Relaxed structures from a DFT study of Ti(HN(CH3)2)(N(CH3)2)CpN adsorbed on N/Ti-terminated TiN(100)

They can include metastable forms and reference structures, such as a clean host or a free molecule. Learned potentials proposed many of the starting structures, and made any amorphous part.

A slab (C9H18N63Ti61), relaxed in rev-vdW-DF2 with the first 60 atoms held:
151
Lattice="12.3329 0 0 -5.8037 10.882 0 0 0 27.5" pbc="T T F"
N 0.01 0 6
Ti 7.627 0.363 6
N 2.912 0.726 6
Ti 10.529 1.088 6
N 5.814 1.451 6
Ti 1.098 1.814 6
N 8.716 2.176 6
Ti 4 2.539 6
N -0.715 2.902 6
Ti 6.902 3.265 6
N 2.186 3.627 6
Ti 9.804 3.99 6
N 5.088 4.353 6
Ti 0.373 4.715 6
N 7.99 5.078 6
Ti 3.275 5.441 6
N -1.441 5.804 6
Ti 6.177 6.167 6
N 1.461 6.529 6
Ti -3.255 6.892 6
N 4.363 7.255 6
Ti -0.353 7.617 6
N 7.265 7.98 6
Ti 2.549 8.343 6
N -2.166 8.706 6
Ti 5.451 9.068 6
N 0.736 9.431 6
Ti -3.98 9.794 6
N 3.637 10.156 6
Ti -1.078 10.519 6
Ti 0.01 0 8.115
N 7.627 0.363 8.115
Ti 2.912 0.726 8.115
N 10.529 1.088 8.115
Ti 5.814 1.451 8.115
N 1.098 1.814 8.115
Ti 8.716 2.176 8.115
N 4 2.539 8.115
Ti -0.715 2.902 8.115
N 6.902 3.265 8.115
Ti 2.186 3.627 8.115
N 9.804 3.99 8.115
Ti 5.088 4.353 8.115
N 0.373 4.715 8.115
Ti 7.99 5.078 8.115
N 3.275 5.441 8.115
Ti -1.441 5.804 8.115
N 6.177 6.167 8.115
Ti 1.461 6.529 8.115
N -3.255 6.892 8.115
Ti 4.363 7.255 8.115
N -0.353 7.617 8.115
Ti 7.265 7.98 8.115
N 2.549 8.343 8.115
Ti -2.166 8.706 8.115
N 5.451 9.068 8.115
Ti 0.736 9.431 8.115
N -3.98 9.794 8.115
Ti 3.637 10.156 8.115
N -1.078 10.519 8.115
N 0.011 0.002 10.247
Ti 7.63 0.363 10.216
Ti 10.554 1.074 10.232
N 5.814 1.449 10.242
Ti 1.116 1.775 10.234
N 8.719 2.174 10.243
Ti 3.988 2.52 10.224
N -0.709 2.899 10.245
Ti 6.891 3.272 10.215
N 2.184 3.624 10.244
Ti 9.8 3.989 10.215
N 5.083 4.347 10.241
Ti 0.376 4.717 10.219
N 7.99 5.08 10.238
Ti 3.285 5.437 10.219
N -1.44 5.802 10.238
Ti 6.178 6.168 10.237
N 1.464 6.528 10.243
Ti -3.254 6.903 10.221
N 4.368 7.259 10.243
Ti -0.356 7.621 10.226
Ti 2.554 8.339 10.218
Ti 5.471 9.087 10.233
N 0.733 9.434 10.247
N 3.64 10.156 10.241
Ti -1.111 10.526 10.226
N 2.911 0.723 10.277
N 7.269 7.988 10.256
N -2.172 8.712 10.259
Ti -3.984 9.82 10.334
Ti 5.834 1.45 12.23
Ti 8.718 2.173 12.232
Ti -0.725 2.923 12.233
Ti 2.181 3.649 12.236
Ti 8.003 5.056 12.227
Ti -1.438 5.789 12.228
Ti 1.458 6.53 12.236
Ti 4.343 7.254 12.232
Ti 0.755 9.433 12.234
Ti 3.623 10.153 12.236
N 1.089 1.85 12.32
Ti 5.101 4.364 12.256
Ti 7.234 7.914 12.261
Ti -2.119 8.676 12.277
N -1.042 10.519 12.344
Ti 12.292 0.022 12.375
N 7.628 0.362 12.391
N 10.506 1.102 12.363
N 4.018 2.564 12.353
N 6.908 3.261 12.379
N 9.804 3.988 12.392
N 0.373 4.717 12.39
N 3.271 5.448 12.373
N 6.178 6.159 12.407
N -3.251 6.871 12.351
N -0.351 7.616 12.403
N 2.55 8.34 12.394
N 5.439 9.055 12.361
N -3.988 9.779 12.513
Ti 2.962 0.793 12.603
N 2.795 0.637 14.448
H 4.909 4.288 14.508
Ti -4.025 10.066 14.542
N 12.215 0.085 14.619
H -1.927 7.721 14.62
H 0.704 2.025 14.781
H 7.816 6.891 14.781
H 5.231 9.213 14.848
H 4.302 10.749 14.817
H 11.232 1.954 14.906
H 2.457 4.294 14.982
C -0.143 1.448 15.166
C -2.716 8.178 15.222
C 5.247 10.263 15.161
H 5.914 3.025 15.313
C -4.072 7.72 15.33
H 3.718 2.186 15.425
C 5.086 3.727 15.478
N 3.918 3.048 15.957
C 2.74 3.887 15.989
H 5.416 4.503 16.19
C -2.521 9.198 16.189
H -0.082 1.436 16.273
C 7.636 8.479 16.343
H -1.606 9.763 16.345
H 5.23 10.309 16.268
H 1.885 3.322 16.381
H 2.908 4.759 16.642
H 6.603 8.379 16.664
C -3.749 9.4 16.863
H -3.936 10.145 17.634

A slab (C9H18N63Ti61), relaxed in rev-vdW-DF2 with the first 60 atoms held:
151
Lattice="12.3329 0 0 -5.8037 10.882 0 0 0 27.5" pbc="T T F"
N 0.01 0 6
Ti 7.627 0.363 6
N 2.912 0.726 6
Ti 10.529 1.088 6
N 5.814 1.451 6
Ti 1.098 1.814 6
N 8.716 2.176 6
Ti 4 2.539 6
N -0.715 2.902 6
Ti 6.902 3.265 6
N 2.186 3.627 6
Ti 9.804 3.99 6
N 5.088 4.353 6
Ti 0.373 4.715 6
N 7.99 5.078 6
Ti 3.275 5.441 6
N -1.441 5.804 6
Ti 6.177 6.167 6
N 1.461 6.529 6
Ti -3.255 6.892 6
N 4.363 7.255 6
Ti -0.353 7.617 6
N 7.265 7.98 6
Ti 2.549 8.343 6
N -2.166 8.706 6
Ti 5.451 9.068 6
N 0.736 9.431 6
Ti -3.98 9.794 6
N 3.637 10.156 6
Ti -1.078 10.519 6
Ti 0.01 0 8.115
N 7.627 0.363 8.115
Ti 2.912 0.726 8.115
N 10.529 1.088 8.115
Ti 5.814 1.451 8.115
N 1.098 1.814 8.115
Ti 8.716 2.176 8.115
N 4 2.539 8.115
Ti -0.715 2.902 8.115
N 6.902 3.265 8.115
Ti 2.186 3.627 8.115
N 9.804 3.99 8.115
Ti 5.088 4.353 8.115
N 0.373 4.715 8.115
Ti 7.99 5.078 8.115
N 3.275 5.441 8.115
Ti -1.441 5.804 8.115
N 6.177 6.167 8.115
Ti 1.461 6.529 8.115
N -3.255 6.892 8.115
Ti 4.363 7.255 8.115
N -0.353 7.617 8.115
Ti 7.265 7.98 8.115
N 2.549 8.343 8.115
Ti -2.166 8.706 8.115
N 5.451 9.068 8.115
Ti 0.736 9.431 8.115
N -3.98 9.794 8.115
Ti 3.637 10.156 8.115
N -1.078 10.519 8.115
N 0.009 0.001 10.242
Ti 7.624 0.36 10.218
N 2.915 0.726 10.243
Ti 10.532 1.093 10.226
N 5.822 1.459 10.247
Ti 1.101 1.814 10.224
N 8.718 2.181 10.246
Ti 4.005 2.537 10.219
N -0.722 2.906 10.237
Ti 6.92 3.296 10.222
N 2.185 3.63 10.241
Ti 9.785 4.026 10.233
N 5.089 4.355 10.248
Ti 0.352 4.722 10.229
Ti 3.275 5.443 10.224
Ti 6.209 6.147 10.227
N 1.459 6.528 10.244
Ti -3.255 6.853 10.249
N 4.367 7.252 10.246
Ti -0.363 7.596 10.241
N 7.267 7.977 10.234
Ti 2.543 8.347 10.219
N -2.17 8.696 10.243
Ti 5.446 9.07 10.223
N 0.73 9.426 10.244
Ti -3.981 9.795 10.225
N 3.635 10.16 10.245
Ti -1.075 10.52 10.221
N 7.991 5.08 10.271
N -1.442 5.802 10.272
Ti 0.008 0.004 12.233
Ti 2.906 0.736 12.236
Ti 5.806 1.441 12.236
Ti 8.711 2.171 12.231
Ti -0.702 2.885 12.234
Ti 2.198 3.631 12.228
Ti 5.091 4.355 12.241
Ti 1.462 6.531 12.238
Ti 4.346 7.258 12.231
Ti 7.241 7.983 12.218
Ti -2.145 8.735 12.221
Ti 0.747 9.432 12.237
Ti 3.639 10.161 12.239
N 9.8 3.973 12.335
N 0.39 4.714 12.343
N 7.625 0.364 12.392
N 10.528 1.087 12.398
N 1.101 1.816 12.398
N 4.004 2.54 12.393
N 6.894 3.251 12.352
N 3.276 5.443 12.397
Ti -1.439 5.777 12.382
N 6.167 6.171 12.374
N -3.258 6.915 12.398
N -0.352 7.624 12.402
N 2.55 8.345 12.396
N 5.449 9.068 12.393
N -3.978 9.796 12.397
N -1.078 10.521 12.399
Ti 7.983 5.049 12.656
H -3.341 7.592 14.253
H -0.119 3.591 14.389
N 8.075 5.011 14.55
H 10.445 3.307 14.69
N -1.276 5.341 14.797
H 0.811 5.761 14.824
H 7.157 9.049 14.798
H 6.745 7.283 14.852
C -1.011 3.905 14.982
H -0.238 7.163 15.132
C -0.128 6.087 15.325
N -3.567 7.729 15.27
C 7.333 8.089 15.318
H -2.929 9.764 15.29
Ti 9.188 5.641 15.717
H -1.668 8.566 15.715
C -2.733 8.815 15.819
H -0.753 3.648 16.026
H 0.026 5.929 16.411
H 7.007 8.198 16.361
H -2.961 8.947 16.886
H 9.039 3.03 17.214
H 6.851 4.593 17.306
C 9.019 4.08 17.497
C 7.861 4.899 17.561
C -2.195 4.873 17.882
C 8.276 6.197 17.946
H -1.165 4.533 17.952
H 7.623 7.054 18.088
C -2.652 6.177 18.159
H -2.035 7.021 18.461

A slab (C9H18N63Ti61), relaxed in rev-vdW-DF2 with the first 60 atoms held:
151
Lattice="12.3329 0 0 -5.8037 10.882 0 0 0 27.5" pbc="T T F"
N 0.01 0 6
Ti 7.627 0.363 6
N 2.912 0.726 6
Ti 10.529 1.088 6
N 5.814 1.451 6
Ti 1.098 1.814 6
N 8.716 2.176 6
Ti 4 2.539 6
N -0.715 2.902 6
Ti 6.902 3.265 6
N 2.186 3.627 6
Ti 9.804 3.99 6
N 5.088 4.353 6
Ti 0.373 4.715 6
N 7.99 5.078 6
Ti 3.275 5.441 6
N -1.441 5.804 6
Ti 6.177 6.167 6
N 1.461 6.529 6
Ti -3.255 6.892 6
N 4.363 7.255 6
Ti -0.353 7.617 6
N 7.265 7.98 6
Ti 2.549 8.343 6
N -2.166 8.706 6
Ti 5.451 9.068 6
N 0.736 9.431 6
Ti -3.98 9.794 6
N 3.637 10.156 6
Ti -1.078 10.519 6
Ti 0.01 0 8.115
N 7.627 0.363 8.115
Ti 2.912 0.726 8.115
N 10.529 1.088 8.115
Ti 5.814 1.451 8.115
N 1.098 1.814 8.115
Ti 8.716 2.176 8.115
N 4 2.539 8.115
Ti -0.715 2.902 8.115
N 6.902 3.265 8.115
Ti 2.186 3.627 8.115
N 9.804 3.99 8.115
Ti 5.088 4.353 8.115
N 0.373 4.715 8.115
Ti 7.99 5.078 8.115
N 3.275 5.441 8.115
Ti -1.441 5.804 8.115
N 6.177 6.167 8.115
Ti 1.461 6.529 8.115
N -3.255 6.892 8.115
Ti 4.363 7.255 8.115
N -0.353 7.617 8.115
Ti 7.265 7.98 8.115
N 2.549 8.343 8.115
Ti -2.166 8.706 8.115
N 5.451 9.068 8.115
Ti 0.736 9.431 8.115
N -3.98 9.794 8.115
Ti 3.637 10.156 8.115
N -1.078 10.519 8.115
N 0.01 0 10.238
Ti 7.63 0.367 10.237
N 2.915 0.724 10.243
Ti 10.53 1.099 10.22
N 5.819 1.455 10.243
Ti 1.095 1.817 10.227
Ti 4.004 2.535 10.219
Ti 6.922 3.282 10.233
N 2.184 3.631 10.248
N 5.089 4.352 10.241
Ti 0.344 4.728 10.231
N 7.99 5.079 10.246
Ti 3.272 5.444 10.219
Ti 6.2 6.152 10.231
N 1.461 6.527 10.24
Ti -3.238 6.852 10.23
N 4.367 7.252 10.241
Ti -0.361 7.592 10.225
N 7.271 7.977 10.243
Ti 2.536 8.344 10.217
N -2.168 8.701 10.244
Ti 5.447 9.069 10.214
N 0.73 9.425 10.245
Ti -3.979 9.796 10.217
N 3.636 10.156 10.238
Ti -1.069 10.517 10.217
N 8.721 2.185 10.255
N -0.72 2.91 10.26
Ti 9.799 4.015 10.335
N -1.442 5.8 10.278
Ti 2.909 0.724 12.238
Ti 5.794 1.45 12.234
Ti 2.205 3.628 12.234
Ti 5.074 4.349 12.235
Ti 1.484 6.53 12.248
Ti 4.368 7.252 12.228
Ti 7.255 8.002 12.231
Ti -2.172 8.723 12.227
Ti 3.651 10.135 12.226
Ti -5.791 10.867 12.227
N 10.534 1.067 12.35
Ti 8.685 2.11 12.262
Ti -0.666 2.872 12.276
N 0.407 4.713 12.349
N -3.264 6.928 12.317
Ti 0.744 9.442 12.253
N 7.628 0.354 12.409
N 1.1 1.811 12.405
N 4.001 2.535 12.395
N 6.889 3.251 12.362
Ti 7.937 5.104 12.373
N 3.28 5.439 12.387
N 6.153 6.181 12.361
N -0.337 7.642 12.355
N 2.559 8.346 12.365
N 5.451 9.066 12.392
N -3.978 9.794 12.39
N -1.082 10.522 12.384
N 9.793 3.974 12.512
Ti -1.396 5.867 12.601
N -1.574 5.71 14.448
Ti 9.742 4.26 14.541
H 1.831 6.91 14.532
H -0.506 1.905 14.642
N 7.861 5.188 14.619
H 0.678 9.109 14.602
H 9.233 1.079 14.754
H 6.646 3.456 14.837
H 5.748 5.01 14.816
H -3.609 7.112 14.806
H 6.913 7.078 14.889
C 11.03 2.358 15.235
C 6.682 4.504 15.157
C 7.855 6.551 15.168
C 9.671 1.905 15.314
H -0.501 7.02 15.479
C 1.501 6.745 15.597
H 1.349 5.667 15.736
C 0.381 8.877 15.667
H -0.59 9.359 15.845
N 0.307 7.469 15.943
C -1.124 3.371 16.212
H 2.357 7.07 16.213
C 9.028 2.659 16.32
H 6.666 4.543 16.264
H 7.891 6.535 16.275
H 1.142 9.365 16.3
H -0.209 3.925 16.398
H 7.989 2.559 16.62
C 9.968 3.574 16.865
H 9.769 4.314 17.637

A slab (C9H18N63Ti61), relaxed in rev-vdW-DF2 with the first 60 atoms held:
151
Lattice="12.3329 0 0 -5.8037 10.882 0 0 0 27.5" pbc="T T F"
N 0.01 0 6
Ti 7.627 0.363 6
N 2.912 0.726 6
Ti 10.529 1.088 6
N 5.814 1.451 6
Ti 1.098 1.814 6
N 8.716 2.176 6
Ti 4 2.539 6
N -0.715 2.902 6
Ti 6.902 3.265 6
N 2.186 3.627 6
Ti 9.804 3.99 6
N 5.088 4.353 6
Ti 0.373 4.715 6
N 7.99 5.078 6
Ti 3.275 5.441 6
N -1.441 5.804 6
Ti 6.177 6.167 6
N 1.461 6.529 6
Ti -3.255 6.892 6
N 4.363 7.255 6
Ti -0.353 7.617 6
N 7.265 7.98 6
Ti 2.549 8.343 6
N -2.166 8.706 6
Ti 5.451 9.068 6
N 0.736 9.431 6
Ti -3.98 9.794 6
N 3.637 10.156 6
Ti -1.078 10.519 6
Ti 0.01 0 8.115
N 7.627 0.363 8.115
Ti 2.912 0.726 8.115
N 10.529 1.088 8.115
Ti 5.814 1.451 8.115
N 1.098 1.814 8.115
Ti 8.716 2.176 8.115
N 4 2.539 8.115
Ti -0.715 2.902 8.115
N 6.902 3.265 8.115
Ti 2.186 3.627 8.115
N 9.804 3.99 8.115
Ti 5.088 4.353 8.115
N 0.373 4.715 8.115
Ti 7.99 5.078 8.115
N 3.275 5.441 8.115
Ti -1.441 5.804 8.115
N 6.177 6.167 8.115
Ti 1.461 6.529 8.115
N -3.255 6.892 8.115
Ti 4.363 7.255 8.115
N -0.353 7.617 8.115
Ti 7.265 7.98 8.115
N 2.549 8.343 8.115
Ti -2.166 8.706 8.115
N 5.451 9.068 8.115
Ti 0.736 9.431 8.115
N -3.98 9.794 8.115
Ti 3.637 10.156 8.115
N -1.078 10.519 8.115
Ti 7.629 0.359 10.224
N 2.915 0.733 10.243
Ti 10.533 1.082 10.218
N 5.814 1.449 10.248
Ti 1.099 1.816 10.219
N 8.71 2.176 10.246
Ti 4.013 2.573 10.229
N -0.713 2.901 10.238
Ti 6.876 3.276 10.217
N 2.192 3.638 10.25
Ti 9.806 3.981 10.213
Ti 0.385 4.726 10.23
N 7.989 5.078 10.243
N -1.442 5.802 10.241
Ti 6.139 6.146 10.226
Ti -3.255 6.895 10.215
N 4.364 7.255 10.245
Ti -0.34 7.612 10.23
N 7.261 7.972 10.243
Ti 2.561 8.318 10.235
N -2.166 8.704 10.239
Ti 5.436 9.043 10.231
N 0.74 9.429 10.246
Ti -3.982 9.795 10.213
N 3.636 10.151 10.243
Ti -1.081 10.516 10.217
N -5.797 10.874 10.243
N 5.082 4.356 10.275
N 1.469 6.527 10.266
Ti 3.298 5.456 10.359
Ti 0.006 0.001 12.231
Ti 2.912 0.693 12.227
Ti 5.816 1.435 12.24
Ti 8.72 2.169 12.234
Ti -0.733 2.895 12.227
Ti 2.152 3.587 12.24
Ti 8.006 5.079 12.227
Ti -1.46 5.791 12.233
Ti 7.291 7.991 12.236
Ti -2.162 8.697 12.23
Ti 0.734 9.445 12.245
Ti 3.633 10.167 12.244
N 6.214 6.172 12.308
Ti 1.393 6.581 12.322
N 5.471 9.089 12.347
N 7.628 0.361 12.395
N 10.532 1.087 12.391
N 1.1 1.81 12.388
N 3.994 2.511 12.368
N 6.927 3.247 12.365
N 9.803 3.982 12.387
N 0.353 4.705 12.374
N -3.257 6.888 12.386
Ti 4.398 7.298 12.37
N -0.378 7.618 12.363
N 2.54 8.357 12.352
N -3.978 9.792 12.389
N -1.083 10.517 12.39
N 3.257 5.448 12.524
Ti 5.158 4.323 12.628
H 2.916 2.797 14.513
N 4.968 4.546 14.46
Ti 3.49 5.52 14.533
N 4.524 7.361 14.578
H 0.547 3.361 14.747
H 0.558 5.581 14.675
H 4.418 9.484 14.677
H 6.41 6.418 14.804
H -0.265 8.131 14.754
H 6.457 8.235 14.796
H 2.832 8.628 14.821
C 5.889 7.328 15.118
C 3.894 8.584 15.083
C 1.05 6.384 15.23
N 2.591 3.352 15.322
C 0.496 7.691 15.395
C 1.173 3.035 15.59
H 1.022 1.952 15.749
H 4.481 3.02 16.197
H 5.874 7.357 16.225
H 3.975 8.649 16.182
C 1.945 6.182 16.348
C 3.426 2.881 16.455
H 0.844 3.576 16.487
C 1.031 8.272 16.556
H 3.22 1.821 16.684
H 2.3 5.226 16.73
H 0.818 9.276 16.921
C 1.916 7.35 17.141
H 3.195 3.473 17.354
H 2.487 7.501 18.057
